Relaxed structures: amorphous SiO2/HfO2 with an oxide layer of 75% Sc and 25% Cs

Each slab has the added oxide between SiO2 below and HfO2 above. Learned potentials melted, quenched and relaxed it. DFT then relaxed only its middle, for up to 12 steps.

A slab (Cs2Hf24O106Sc6Si24), relaxed in r2SCAN:
162
Lattice="10.5 0 0 0 10.5 0 0 0 29" pbc="T T F"
O 3.003 5.303 5.142
O 2.218 7.992 5.176
O 0.328 6.162 5.375
O 0.389 10.054 5.412
O 3.007 0.001 5.705
O 3.948 2.685 5.696
Si 1.937 6.441 5.68
O 8.006 0.011 5.833
O 5.602 4.932 5.922
O 9.13 8.247 5.901
Si 1.809 9.397 5.938
Si 4.059 4.326 5.988
O 8.254 5.712 6.14
Si 9.46 9.825 6.196
Si 9.542 6.713 6.253
Si 3.913 1.186 6.415
O 5.473 0.71 6.571
Si 6.841 5.403 6.92
Si 6.946 0.243 7.077
O 2.064 6.485 7.305
O 3.537 4.511 7.469
O 1.465 8.93 7.5
O 6.519 6.773 7.743
O 9.767 10.467 7.686
O 10.076 6.903 7.78
O 3.166 1.264 7.86
O 6.835 9.361 7.947
O 7.665 1.368 8.028
O 7.048 4.171 7.975
Si 1.074 7.456 8.141
Si 9.141 1.09 8.702
Si 6.793 7.977 8.802
O 10.055 2.446 8.938
Si 3.321 4.296 9.025
O 2.198 3.132 9.287
Si 6.354 3.969 9.43
Si 3.166 0.835 9.479
O 4.765 3.846 9.468
O 3.809 9.86 9.52
O 0.399 4.87 9.586
Si 0.641 3.3 9.715
O 1.165 7.407 9.748
O 8.046 7.541 9.755
O 5.562 8.074 9.827
O 2.873 5.537 9.954
O 1.657 0.71 10.136
O 6.758 2.583 10.168
O 6.588 5.325 10.233
O 9.493 0.532 10.289
Si 1.336 5.934 10.42
O 4.159 1.67 10.536
Si 4.883 9.319 10.648
O 6.102 0.021 10.718
Si 7.741 6.303 10.791
Si 5.737 1.577 10.982
Si 0.387 0.993 11.109
O 8.957 5.394 11.181
O 0.412 2.691 11.255
O 1.112 5.727 11.972
O 7.029 6.902 12.139
O 4.374 8.966 12.069
O 6.115 2 12.533
O 0.501 0.362 12.595
Sc 10.015 4.525 12.572
Cs 3.937 6.327 12.627
Cs 7.982 9.73 12.852
O 8.678 2.94 13.284
O 6.555 4.488 13.36
Si 7.08 2.942 13.474
Si 7.152 6.016 13.505
O 8.731 6.021 13.82
Si 0.848 0.394 14.254
O 0.124 4.374 14.434
O 6.192 6.774 14.54
O 1.932 1.548 14.643
O 1.361 9.423 14.774
O 9.985 0.84 15.018
O 6.919 2.292 14.993
Sc 9.79 2.865 15.353
Sc 9.713 5.886 15.522
Sc 2.263 8.061 15.842
O 4.98 0.597 15.926
Si 5.778 1.995 16.113
Sc 2.648 2.584 16.133
O 4.623 3.109 16.078
O 1.083 6.484 16.135
Sc 6.316 7.74 16.18
O 4.291 8.436 16.158
O 8.721 4.293 16.419
O 8.134 6.949 16.535
O 0.878 3.511 16.707
Hf 4.297 9.983 17.401
O 6.628 1.634 17.564
O 2.319 9.116 17.603
O 6.43 9.355 17.64
O 2.662 1.165 17.734
O 3.017 3.918 17.918
Hf 1.257 5.179 17.855
Hf 7.881 5.385 17.888
O 2.938 6.477 17.925
O 5.985 6.662 17.871
O 9.73 9.234 17.882
O 9.758 1.299 17.972
O 6.205 4.175 17.997
O 9.889 6.011 18.172
Hf 0.883 10.455 18.284
Hf 8.083 10.488 18.26
Hf 4.533 5.188 18.435
O 4.432 9.007 19.261
Hf 2.904 2.506 19.423
Hf 6.314 2.674 19.391
O 0.981 3.764 19.446
O 8.231 3.773 19.35
Hf 9.767 7.715 19.366
Hf 2.692 7.852 19.421
Hf 6.242 7.989 19.439
Hf 9.85 2.672 19.479
O 4.6 1.31 19.737
O 0.974 9.034 19.713
O 7.995 9.059 19.679
O 1.117 6.517 19.843
O 7.926 6.556 19.768
O 1.104 1.22 19.884
O 7.929 1.23 19.869
O 4.555 3.799 19.882
O 4.539 6.556 19.952
O 2.786 2.399 21.535
O 6.283 2.4 21.532
O 9.784 2.401 21.533
O 2.786 7.647 21.519
O 9.793 7.647 21.516
O 6.29 7.65 21.518
O 2.789 5.117 21.718
O 6.288 5.12 21.711
O 9.788 5.12 21.716
O 2.788 10.372 21.723
O 6.286 10.374 21.727
O 9.789 10.374 21.721
Hf 1.038 0.988 22.015
Hf 4.537 0.989 22.019
Hf 8.038 0.989 22.016
Hf 1.039 6.235 21.999
Hf 4.538 6.236 21.998
Hf 8.038 6.238 21.997
Hf 2.788 3.652 23.117
Hf 6.287 3.656 23.112
Hf 9.786 3.653 23.115
Hf 2.787 8.896 23.107
Hf 6.288 8.898 23.108
Hf 9.79 8.896 23.104
O 1.033 2.354 23.489
O 4.539 2.357 23.492
O 8.035 2.359 23.488
O 1.038 4.797 23.532
O 4.539 4.801 23.533
O 8.035 4.803 23.531
O 1.038 7.599 23.475
O 4.541 7.604 23.47
O 8.04 7.605 23.47
O 1.038 10.041 23.536
O 4.534 10.044 23.542
O 8.041 10.045 23.537

A slab (Cs2Hf24O106Sc6Si24), relaxed in r2SCAN:
162
Lattice="10.5 0 0 0 10.5 0 0 0 29" pbc="T T F"
O 5.545 3.432 5.34
O 0.218 3.483 5.335
O 7.656 1.917 5.409
O 2.867 2.865 5.373
O 0.972 0.906 5.472
O 0.403 8.743 5.529
O 8.999 10.304 5.528
O 10.279 6.094 5.646
O 8.203 4.44 5.745
Si 1.363 2.436 5.862
Si 7.058 3.302 5.957
Si 0.024 10.211 6.05
Si 9.795 4.607 6.096
O 2.228 7.192 6.058
Si 4.264 2.882 6.22
Si 7.805 0.562 6.274
Si 0.621 7.326 6.269
O 6.435 10.212 6.269
O 4.045 9.175 6.519
O 4.459 1.349 6.748
Si 3.308 7.849 7.067
Si 5.028 10.358 7.052
O 4.31 6.599 7.357
O 1.403 2.57 7.484
O 6.815 3.069 7.528
O 4.238 3.925 7.477
O 10.083 4.404 7.707
O 0.079 10.281 7.687
O 8.265 0.832 7.819
O 2.075 5.135 7.889
O 0.199 7.421 7.853
Si 3.682 5.298 8.111
Si 1.043 3.939 8.283
O 2.537 8.238 8.456
O 5.268 10.115 8.631
Si 9.358 0.05 8.74
Si 6.99 3.008 9.124
O 9.005 9.038 9.224
Si 9.949 7.685 9.263
O 6.149 4.301 9.518
O 6.551 1.584 9.738
O 3.946 5.535 9.697
O 8.851 6.606 9.801
Si 5.213 0.678 9.874
O 8.396 3.25 9.919
O 0.972 3.859 9.89
O 1.637 10.164 9.916
Si 2.099 8.614 9.954
O 9.821 0.821 10.092
O 4.026 1.72 10.11
O 0.726 7.772 10.287
Si 5.302 5.206 10.519
O 6.28 6.485 10.831
Si 0.669 0.402 10.944
Si 7.894 6.537 11.123
O 3.243 8.585 11.088
O 5.326 10.192 11.155
O 1.449 1.766 11.328
Si 0.931 3.308 11.403
Si 8.422 3.491 11.524
O 4.948 4.265 11.778
Sc 3.621 2.441 11.9
O 8.225 5.083 11.855
O 9.944 3.213 12.002
Si 4.103 9.589 12.09
O 0.278 10.037 12.248
O 8.339 7.466 12.339
O 2.046 3.861 12.414
O 7.38 2.787 12.515
O 3.379 0.446 12.671
Cs 7.646 10.227 12.762
O 4.81 8.728 13.235
Sc 5.916 3.876 13.476
O 3.635 5.869 13.729
O 2.063 8.577 13.719
O 4.52 2.543 13.765
Sc 8.883 6.106 13.803
Si 0.895 9.649 13.756
O 0.088 5.339 14.129
O 1.184 0.584 14.433
Sc 2.019 4.918 14.357
Hf 3.735 7.606 14.535
O 10.099 8.948 14.544
O 7.258 4.988 14.637
Sc 3.058 1.253 14.678
Cs 9.696 2.53 14.87
O 8.384 7.243 15.54
O 2.259 3.171 15.561
O 5.356 7.008 15.684
Si 9.046 8.706 15.721
O 3.381 10.129 15.742
O 7.963 9.92 15.82
O 2.311 6.73 15.863
Hf 6.829 6.037 16.349
O 6.095 4.298 17.208
O 9.569 8.806 17.285
O 3.986 1.619 17.478
Sc 2.584 3.13 17.527
O 8.729 4.882 17.511
O 9.171 1.743 17.602
O 4.107 8.42 17.617
Hf 3.025 10.241 17.637
O 3.46 5.008 17.738
Hf 2.677 6.901 17.74
O 6.675 1.414 17.825
Hf 8.104 10.454 17.752
Hf 7.64 3.228 18.047
O 1.52 1.087 18.054
O 6.247 6.59 18.443
O 1.713 8.825 18.405
O 0.864 6.496 18.528
O 0.887 3.578 18.628
O 6.86 9.459 18.847
Hf 5.044 4.948 19.001
Hf 10.035 5.093 19.01
Hf 5.111 1.655 19.122
Hf 0.023 1.763 19.078
Hf 5.348 8.275 19.129
Hf 10.414 8.359 19.072
O 6.358 3.355 19.542
O 4.152 10.311 19.5
O 9.481 10.299 19.45
O 3.822 3.205 19.57
O 9.043 3.29 19.637
O 3.917 6.715 19.631
O 9.131 6.846 19.64
O 5.103 1.522 21.23
O 10.354 1.523 21.232
O 5.106 5.024 21.232
O 10.356 5.024 21.233
O 5.106 8.522 21.232
O 10.355 8.522 21.231
O 2.576 1.521 21.426
O 7.827 1.52 21.425
O 2.576 5.019 21.427
O 7.828 5.019 21.427
O 2.577 8.518 21.427
O 7.827 8.52 21.427
Hf 3.69 3.269 21.715
Hf 8.942 3.269 21.715
Hf 3.692 6.769 21.716
Hf 8.941 6.771 21.715
Hf 3.69 10.27 21.714
Hf 8.941 10.27 21.714
Hf 1.105 1.518 22.815
Hf 6.354 1.518 22.815
Hf 1.105 5.018 22.817
Hf 6.356 5.018 22.817
Hf 1.105 8.517 22.817
Hf 6.355 8.518 22.815
O 2.251 3.268 23.241
O 5.059 3.272 23.187
O 7.501 3.268 23.239
O 10.309 3.272 23.189
O 2.25 6.766 23.24
O 5.058 6.772 23.19
O 7.5 6.768 23.239
O 10.308 6.773 23.191
O 2.25 10.268 23.237
O 5.058 10.273 23.188
O 7.5 10.268 23.238
O 10.309 10.272 23.188

A slab (Cs2Hf24O106Sc6Si24), relaxed in r2SCAN:
162
Lattice="10.5 0 0 0 10.5 0 0 0 29" pbc="T T F"
O 1.528 5.65 5.268
O 10.086 7.745 5.367
O 4.692 8.739 5.409
O 2.846 0.21 5.517
O 0.362 1.265 5.543
O 2.357 2.89 5.469
O 7.409 8.107 5.456
O 3.949 4.829 5.893
Si 0.961 7.053 5.949
O 2.122 8.178 5.888
O 8.904 10.155 5.937
Si 1.901 1.433 6.031
Si 2.369 4.428 6.023
Si 8.849 8.543 6.089
Si 3.306 9.261 6.115
O 8.444 2.309 6.169
O 6.804 4.389 6.182
Si 5.981 8.136 6.219
Si 9.491 1.085 6.389
Si 5.364 5.053 6.663
O 5.612 6.641 6.702
Si 8.04 3.655 6.992
O 9.398 4.539 7.244
O 1.598 4.3 7.479
O 0.579 6.617 7.467
O 6.166 9.104 7.527
O 1.927 1.31 7.664
O 8.875 8.168 7.663
O 3.611 9.394 7.715
O 9.86 1.13 7.976
Si 0.256 5.11 7.982
O 5.057 4.369 8.094
O 7.438 3.297 8.469
Si 4.966 9.235 8.606
Si 0.757 1.27 8.78
Si 9.574 8.938 9.008
O 0.392 9.93 9.037
Si 6.052 3.723 9.165
O 0.305 5.286 9.639
O 4.875 7.934 9.578
O 5.087 10.473 9.592
O 8.249 9.549 9.741
O 5.493 2.414 9.852
O 9.856 7.637 9.887
O 0.975 1.884 10.227
O 6.385 4.832 10.257
Si 5.615 1.034 10.66
Si 0.127 6.576 10.747
O 7.081 0.647 11.213
Si 5.004 7.924 11.199
Cs 8.883 2.9 11.28
Si 7.73 9.624 11.275
O 1.932 10.221 11.323
O 1.391 7.421 11.428
O 6.391 8.68 11.632
Si 5.777 5.056 11.739
O 4.929 6.415 11.749
Si 1.416 1.205 11.751
O 9.658 6.001 11.91
O 3.734 8.57 11.939
O 4.721 1.171 11.967
O 4.765 3.865 12.136
Si 2.13 8.776 12.057
O 2.503 2.304 12.293
O 8.863 9.368 12.353
O 7.096 5.313 12.588
Si 4.086 2.471 12.726
O 0.201 1.076 12.766
Si 8.624 5.614 13.116
O 1.703 9.029 13.624
O 9.061 4.214 13.78
Hf 9.568 10.281 14.113
O 7.723 0.432 14.19
O 4.427 2.448 14.251
O 8.45 6.554 14.412
Sc 6.012 9.952 14.544
O 4.03 10.112 14.468
Si 2.546 9.685 14.944
Cs 4.318 6.307 15.142
O 9.693 1.409 15.321
O 1.969 0.677 15.371
Hf 8.455 4.939 15.684
Hf 0.851 2.41 15.809
O 6.251 8.597 15.847
O 9.724 9.181 15.758
O 6.91 3.73 15.922
Sc 4.074 1.559 15.975
Sc 7.768 1.688 16.003
O 6.004 0.753 16.074
O 2.67 3.245 16.15
O 2.581 8.624 16.128
O 10.055 3.958 16.195
O 8.093 0.201 17.603
Hf 6.175 9.454 17.633
O 4.267 0.121 17.702
O 0.724 2.183 17.701
O 4.718 2.645 17.698
O 8.102 5.374 17.682
O 4.551 5.152 17.839
Hf 9.616 9.24 17.758
O 8.084 2.735 17.893
O 1.163 4.909 17.979
O 0.972 10.005 18.018
Hf 2.942 3.892 18.086
Hf 6.323 3.949 18.118
Sc 2.9 9.135 18.091
Sc 9.89 3.744 18.324
O 4.879 8.134 18.35
O 7.712 8.261 18.426
O 10.077 7.454 18.675
O 2.548 7.529 19.173
Hf 8.192 6.552 19.315
Hf 0.995 1.023 19.383
Hf 4.537 1.292 19.373
Hf 8.053 1.318 19.409
O 2.736 2.365 19.374
Hf 1.079 6.285 19.402
Sc 4.396 6.516 19.378
O 6.277 2.578 19.636
O 6.409 5.43 19.686
O 6.256 10.487 19.684
O 9.831 2.347 19.758
O 9.652 10.32 19.778
O 2.844 5.085 19.882
O 9.731 5.186 19.862
O 2.823 10.398 19.876
O 1.032 1.079 21.49
O 4.533 1.077 21.492
O 8.035 1.08 21.491
O 1.035 6.327 21.489
O 4.534 6.327 21.487
O 8.033 6.329 21.489
O 1.037 3.801 21.686
O 4.535 3.801 21.687
O 8.035 3.802 21.685
O 1.04 9.052 21.688
O 4.536 9.051 21.687
O 8.035 9.053 21.686
Hf 2.786 4.915 21.974
Hf 6.285 4.916 21.973
Hf 9.786 4.916 21.972
Hf 2.788 10.166 21.977
Hf 6.286 10.166 21.976
Hf 9.787 10.166 21.974
Hf 1.036 2.329 23.075
Hf 4.536 2.33 23.076
Hf 8.036 2.33 23.075
Hf 1.037 7.579 23.074
Hf 4.535 7.578 23.074
Hf 8.034 7.58 23.074
O 2.784 1.038 23.446
O 6.285 1.037 23.446
O 9.786 1.034 23.447
O 2.788 6.287 23.444
O 6.284 6.286 23.444
O 9.784 6.284 23.444
O 2.786 3.479 23.504
O 6.286 3.478 23.501
O 9.786 3.475 23.497
O 2.786 8.728 23.506
O 6.285 8.727 23.502
O 9.786 8.724 23.497

A slab (Cs2Hf24O106Sc6Si24), relaxed in r2SCAN:
162
Lattice="10.5 0 0 0 10.5 0 0 0 29" pbc="T T F"
O 2.196 9.582 5.117
O 3.457 1.497 5.257
O 4.907 9.695 5.276
O 2.229 6.995 5.402
O 3.56 4.339 5.5
O 10.252 8.343 5.633
Si 3.481 10.419 5.688
Si 1.383 8.343 5.836
O 7.583 8.795 5.888
Si 3.714 2.834 6.186
Si 2.72 5.62 6.166
O 10.402 2.577 6.397
Si 6.082 9.27 6.352
O 9.355 0.16 6.473
O 1.267 4.969 6.487
Si 9.071 9.065 6.544
O 5.261 2.635 6.707
O 6.335 0.138 7.168
Si 0.986 3.529 7.161
O 5.471 8.047 7.216
Si 9.438 1.567 7.253
O 2.467 2.821 7.283
O 3.37 10.364 7.328
O 7.912 2.169 7.406
O 3.667 6.087 7.413
O 1.453 8.596 7.442
Si 6.341 1.71 7.523
O 9.073 8.654 8.132
Si 4.519 7.212 8.225
Si 2.511 9.425 8.346
O 0.241 3.894 8.534
O 10.253 1.353 8.647
O 9.43 6.233 8.873
O 3.45 8.221 8.936
O 6.272 1.995 9.158
O 5.428 6.439 9.294
Si 9.637 4.713 9.436
Si 9.02 7.676 9.385
O 1.8 10.358 9.447
O 8.18 3.961 9.505
O 7.507 7.943 9.923
Si 0.5 0.756 9.952
Si 7.2 2.862 10.286
Si 6.344 6.994 10.501
O 10.131 7.868 10.523
O 10.017 10.342 10.825
O 10.328 4.922 10.88
O 1.114 1.874 10.989
Cs 4.37 0.43 11.133
O 5.903 3.403 11.192
O 8.181 2.141 11.33
O 7.118 5.825 11.292
O 5.34 7.785 11.488
Si 10.298 8.973 11.678
O 1.262 8.92 12.32
Si 10.476 5.103 12.468
Si 0.914 2.115 12.597
O 9.088 8.648 12.736
Si 5.804 3.33 12.83
O 0.149 3.521 12.949
Si 7.477 5.728 12.866
O 9.074 5.704 13.085
O 1.119 6.01 13.089
Si 5.374 7.886 13.124
O 10.413 1.047 13.306
O 6.304 1.847 13.277
Sc 8.517 2.011 13.376
O 7.042 4.262 13.399
O 2.231 1.79 13.49
O 4.428 3.714 13.521
O 5.512 9.442 13.475
O 6.644 6.92 13.58
O 4.005 7.342 13.813
Sc 1.929 7.715 13.75
O 8.143 0.109 14.09
Si 8.973 9.223 14.257
Sc 6.203 0.413 14.671
O 2.611 9.382 14.733
O 10.484 9.157 14.815
Hf 1.218 0.279 14.877
Sc 3.522 2.587 14.95
O 8.71 2.561 15.309
O 8.115 8.411 15.415
Sc 4.013 8.406 15.772
O 5.249 1.801 15.852
O 2.667 1.104 16.044
Cs 9.58 5.748 16.095
O 5.731 9.403 16.056
O 2.499 3.694 16.243
O 2.4 7.04 16.158
O 5.114 6.756 16.535
O 0.277 0.942 16.581
Sc 3.586 5.401 16.579
Si 7.244 9.181 16.557
O 7.689 0.234 16.733
Hf 9.004 1.853 17.078
Hf 1.825 2.028 17.624
O 4.644 3.955 17.674
Hf 5.537 2.096 17.798
O 0.34 8.732 17.844
O 7.405 2.95 17.941
O 0.037 3.099 17.912
O 3.737 8.831 17.912
O 7.175 8.388 17.972
Hf 1.866 7.561 18.135
O 3.696 1.571 18.48
O 0.96 5.908 18.506
Hf 5.35 7.289 18.472
O 3.54 6.186 18.587
O 8.872 5.431 18.921
O 5.777 0.422 19.017
O 8.989 0.477 19
O 1.689 0.551 19.133
Hf 0.088 4.429 19.45
Hf 3.7 10.207 19.421
Hf 7.432 4.296 19.515
Hf 4 4.42 19.536
O 5.886 5.718 19.494
Hf 0.11 9.801 19.452
Hf 7.417 9.806 19.55
O 2.125 3.569 19.762
O 5.548 3.162 20.002
O 2.063 8.602 19.958
O 5.484 8.623 20.011
O 9.029 3.2 20.132
O 9.005 8.61 20.072
O 0.298 4.509 21.645
O 3.797 4.508 21.646
O 7.3 4.51 21.645
O 0.298 9.758 21.627
O 3.795 9.756 21.627
O 7.297 9.757 21.629
O 0.3 1.986 21.836
O 3.802 1.984 21.835
O 7.301 1.986 21.837
O 0.298 7.231 21.828
O 3.799 7.232 21.83
O 7.299 7.231 21.829
Hf 2.051 3.1 22.131
Hf 5.55 3.1 22.132
Hf 9.05 3.102 22.131
Hf 2.049 8.349 22.112
Hf 5.55 8.348 22.111
Hf 9.05 8.347 22.112
Hf 0.3 0.511 23.215
Hf 3.8 0.51 23.215
Hf 7.301 0.511 23.216
Hf 0.299 5.767 23.224
Hf 3.799 5.768 23.225
Hf 7.299 5.768 23.226
O 2.047 4.476 23.6
O 5.549 4.476 23.6
O 9.048 4.476 23.601
O 2.048 6.917 23.645
O 5.549 6.918 23.647
O 9.049 6.917 23.647
O 2.05 9.723 23.58
O 5.548 9.722 23.578
O 9.052 9.721 23.579
O 2.051 1.661 23.651
O 5.552 1.66 23.654
O 9.05 1.66 23.653

A slab (Cs2Hf24O106Sc6Si24), relaxed in r2SCAN:
162
Lattice="10.5 0 0 0 10.5 0 0 0 29" pbc="T T F"
O 2.8 1.732 5.053
O 3.78 4.45 5.146
O 2.109 9.531 5.285
O 5.702 6.305 5.401
O 2.849 6.98 5.478
Si 3.501 2.99 5.835
Si 4.111 5.93 5.797
O 8.087 7.658 5.871
Si 2.239 0.499 5.984
Si 1.842 8.138 6.127
O 0.204 7.961 6.184
O 4.866 2.257 6.325
O 8.111 5.045 6.274
Si 7.133 6.383 6.273
O 0.777 1.049 6.41
O 9.102 10.183 6.389
Si 9.228 8.556 6.641
O 8.94 2.442 6.698
Si 9.775 1.052 6.998
O 2.535 3.349 7.1
O 3.264 0.193 7.265
Si 8.142 3.76 7.299
O 4.159 5.885 7.421
O 6.579 3.515 7.577
O 2.259 8.384 7.696
Si 5.511 2.351 7.8
O 6.653 6.576 7.816
O 4.837 8.443 7.829
O 8.918 8.432 8.231
Si 3.508 9.333 8.159
Si 5.133 6.892 8.264
O 6.283 1.079 8.445
O 9.939 0.973 8.618
Si 2.794 3.078 8.669
O 8.663 4.085 8.81
O 4.367 2.756 8.868
O 1.843 1.871 9.149
O 2.458 4.278 9.709
O 3.472 9.829 9.658
Si 0.444 1.444 9.806
O 5.044 6.766 9.817
Si 8.684 8.622 9.822
Si 6.846 0.772 9.942
O 7.983 10.112 10.01
Si 8.709 3.389 10.259
O 7.532 2.215 10.395
O 10.153 2.686 10.502
O 10.136 8.298 10.456
O 1.664 6.504 10.64
O 7.73 7.625 10.694
O 0.699 0.331 10.925
O 5.593 0.311 10.91
Si 2.402 5.11 11.1
Si 4.177 9.985 11.101
O 8.597 4.509 11.415
Si 4.714 6.935 11.374
Si 0.636 7.478 11.435
O 3.833 5.632 11.629
O 4.316 8.475 11.649
O 3.103 0.213 12.066
O 1.393 8.659 12.241
Si 7.373 7.517 12.299
Si 1.513 10.294 12.257
O 1.92 4.238 12.408
O 10.444 6.342 12.365
O 5.952 6.738 12.355
Si 9.248 5.304 12.724
Cs 8.614 1.452 12.943
O 7.47 8.932 13.022
O 8.153 6.4 13.197
O 0.85 0.479 13.527
O 9.489 4.189 13.837
Si 2.578 4.286 13.954
O 3.132 5.777 14.217
O 3.685 3.158 14.323
Cs 6.129 4.707 14.727
O 2.877 9.004 14.946
O 9.846 8.822 14.985
Sc 7.808 9.221 14.973
O 1.547 3.941 15.213
Sc 0.298 0.177 15.42
Sc 3.038 7.215 15.513
O 8.434 0.507 15.597
O 5.84 9.396 15.585
Sc 10.118 3.936 15.727
Sc 3.984 10.33 15.756
O 9.4 5.896 16.145
Sc 3.046 2.668 16.239
O 2.141 0.847 16.263
O 4.824 1.681 16.492
O 10.361 1.935 16.504
O 1.394 6.975 16.712
O 4.726 7.03 16.7
Hf 10.04 7.923 16.711
O 8.319 3.57 16.813
O 7.917 8.03 16.841
Hf 8.396 1.58 17.316
Hf 6.114 8.722 17.446
O 0.209 9.761 17.364
Hf 8.573 5.379 17.845
O 4.17 9.804 17.778
O 6.878 0 17.979
O 0.019 4.336 18.065
O 3.049 4.719 18.066
Hf 1.171 0.869 18.291
O 3.016 1.994 18.29
O 6.513 5.3 18.257
Hf 5.177 1.151 18.47
Hf 1.292 6.014 18.491
Hf 4.58 6.194 18.501
O 6.909 2.372 18.587
O 9.925 6.832 18.59
O 9.682 1.605 18.945
O 2.814 7.174 19.181
O 5.339 7.889 19.199
Hf 3.524 9.06 19.683
O 1.824 10.104 19.691
Hf 3.045 3.438 19.757
Hf 10.253 3.36 19.835
Hf 6.467 3.872 19.773
O 4.864 2.598 19.918
O 1.384 2.274 20.023
O 8.463 4.521 19.967
O 1.37 4.863 20.232
O 4.789 5.05 20.227
O 4.824 10.469 20.213
O 3.174 3.779 21.863
O 6.674 3.778 21.865
O 10.173 3.78 21.866
O 3.174 9.027 21.863
O 6.673 9.028 21.864
O 10.172 9.029 21.863
O 3.174 1.055 22.059
O 6.674 1.056 22.061
O 10.174 1.056 22.06
O 3.174 6.306 22.061
O 6.675 6.305 22.06
O 10.175 6.307 22.057
Hf 1.423 5.193 22.348
Hf 4.924 5.193 22.348
Hf 8.424 5.193 22.348
Hf 1.423 10.443 22.345
Hf 4.924 10.442 22.348
Hf 8.423 10.444 22.348
Hf 3.174 2.529 23.446
Hf 6.674 2.53 23.448
Hf 10.174 2.529 23.448
Hf 3.174 7.779 23.448
Hf 6.675 7.778 23.447
Hf 10.174 7.778 23.446
O 1.427 3.823 23.82
O 4.92 3.824 23.821
O 8.421 3.825 23.823
O 1.422 9.073 23.819
O 4.923 9.073 23.821
O 8.422 9.073 23.82
O 1.423 1.382 23.871
O 4.924 1.383 23.872
O 8.424 1.384 23.873
O 1.423 6.633 23.873
O 4.925 6.633 23.872
O 8.426 6.632 23.873

A slab (Cs2Hf24O106Sc6Si24), relaxed in r2SCAN:
162
Lattice="10.5 0 0 0 10.5 0 0 0 29" pbc="T T F"
O 2.996 5.014 5.023
O 5.366 3.873 5.424
O 5.246 6.572 5.364
Si 4.455 5.193 5.726
O 0.257 4.085 5.987
O 7.318 8.254 5.958
Si 1.819 4.564 6.091
O 7.016 1.911 6.163
O 10.146 8.079 6.312
Si 5.887 7.631 6.449
O 3.101 0.407 6.544
O 2.465 3.141 6.612
Si 5.922 2.995 6.684
O 4.772 8.794 6.701
O 1.563 6.036 6.754
Si 8.675 8.676 6.796
O 8.685 10.321 6.845
O 2.119 8.527 7.13
Si 8.118 1.306 7.197
Si 0.922 7.451 7.193
Si 3.167 1.871 7.292
O 9.255 2.443 7.308
Si 3.418 9.474 7.277
O 4.739 2.2 7.44
Si 10.026 3.853 7.441
O 4.248 5.209 7.384
O 6.521 4.073 7.775
O 9.201 5.213 7.841
O 6.17 6.789 7.822
O 8.483 7.932 8.222
Si 5.619 5.339 8.294
O 7.323 1.287 8.611
O 0.644 3.569 8.595
O 2.486 1.594 8.748
Si 9.276 6.598 8.74
O 0.328 7.123 8.687
O 3.622 9.763 8.88
Si 2.778 0.37 9.775
O 5.475 5.236 9.842
Si 7.551 0.734 10.103
O 9.174 0.555 10.183
Si 1.071 3.646 10.157
O 1.279 10.327 10.191
O 8.784 6.189 10.257
O 6.795 9.806 10.367
O 2.61 4.016 10.503
O 0.393 4.947 10.834
Si 0.105 0.726 10.905
O 0.61 2.255 10.86
O 7.005 1.882 11.121
O 3.527 0.751 11.155
Si 5.727 5.683 11.347
Si 9.44 5.226 11.435
O 6.332 7.188 11.399
O 8.813 3.74 11.608
Si 6.844 8.744 11.635
Si 3.209 4.374 11.997
O 4.228 5.679 11.969
O 8.453 8.71 11.951
O 6.534 4.473 12.081
Cs 2.539 8.177 12.127
Si 7.439 3.048 12.185
O 4.141 3.089 12.302
O 10.359 0.106 12.398
Si 3.539 1.594 12.614
O 9.515 5.927 12.893
O 6.041 9.321 12.871
Si 9.357 9.503 13.031
O 2.185 4.706 13.179
O 2.077 1.697 13.273
O 7.546 2.34 13.637
O 4.575 1.013 13.664
O 10.299 8.337 13.676
O 8.39 10.258 14.112
Sc 6.196 0.28 14.164
Si 9.757 6.864 14.205
O 2.404 9.725 14.74
Cs 6.318 5.286 14.803
Sc 2.091 5.357 15.03
O 3.41 6.793 14.97
O 8.394 7.182 14.987
Sc 1.435 0.94 15.064
O 0.358 6.34 15.299
O 0.065 2.606 15.477
Hf 8.838 1.558 15.585
O 5.257 9.597 15.654
Hf 3.447 8.55 15.794
O 10.318 10.38 15.796
Sc 8.67 8.982 15.935
O 7.231 2.59 16.31
O 7.608 0.066 16.561
O 1.954 4.929 17.075
O 1.958 1.196 17.151
O 1.963 8.341 17.292
O 7.149 8.115 17.427
O 4.655 4.849 17.508
O 9.832 8.261 17.5
O 4.921 1.31 17.598
O 9.631 1.528 17.561
Sc 0.571 3.064 17.578
O 9.92 4.839 17.574
O 7.132 4.949 17.648
O 4.564 8.178 17.635
Hf 5.881 9.934 17.619
Hf 0.592 6.516 17.697
Sc 0.626 10.099 17.74
Hf 5.936 3.172 17.779
Hf 5.955 6.529 18.125
Hf 3.278 1.309 18.917
O 2.102 3.038 18.999
Hf 3.215 4.755 18.966
Hf 8.591 4.749 19.08
O 2.049 6.517 19.132
Hf 8.494 8.306 19.096
Hf 3.143 8.355 19.119
O 7.317 10.082 19.141
Hf 8.516 1.23 19.159
O 7.333 2.884 19.154
O 2.101 10.106 19.213
O 4.605 9.99 19.447
O 4.59 3.09 19.483
O 7.348 6.608 19.523
O 9.882 6.572 19.456
O 9.851 10.047 19.484
O 9.863 3.098 19.555
O 4.567 6.507 19.574
O 3.447 1.31 21.188
O 8.698 1.31 21.177
O 3.448 4.789 21.186
O 8.699 4.787 21.178
O 3.461 8.299 21.183
O 8.712 8.299 21.173
O 0.728 1.301 21.383
O 5.976 1.3 21.383
O 0.728 4.794 21.384
O 5.977 4.794 21.382
O 0.739 8.297 21.374
O 5.987 8.298 21.371
Hf 4.86 3.048 21.674
Hf 10.112 3.046 21.667
Hf 4.872 6.547 21.665
Hf 10.124 6.545 21.66
Hf 4.872 10.048 21.666
Hf 10.124 10.047 21.659
Hf 2.202 1.298 22.774
Hf 7.455 1.299 22.766
Hf 2.203 4.793 22.773
Hf 7.455 4.794 22.766
Hf 2.21 8.296 22.767
Hf 7.461 8.297 22.759
O 8.748 3.048 23.146
O 3.506 6.546 23.137
O 8.756 6.546 23.129
O 3.506 10.049 23.139
O 8.757 10.05 23.128
O 1.054 3.046 23.197
O 3.498 3.049 23.155
O 6.307 3.048 23.195
O 1.065 6.55 23.191
O 6.316 6.551 23.187
O 1.064 10.044 23.19
O 6.317 10.045 23.188
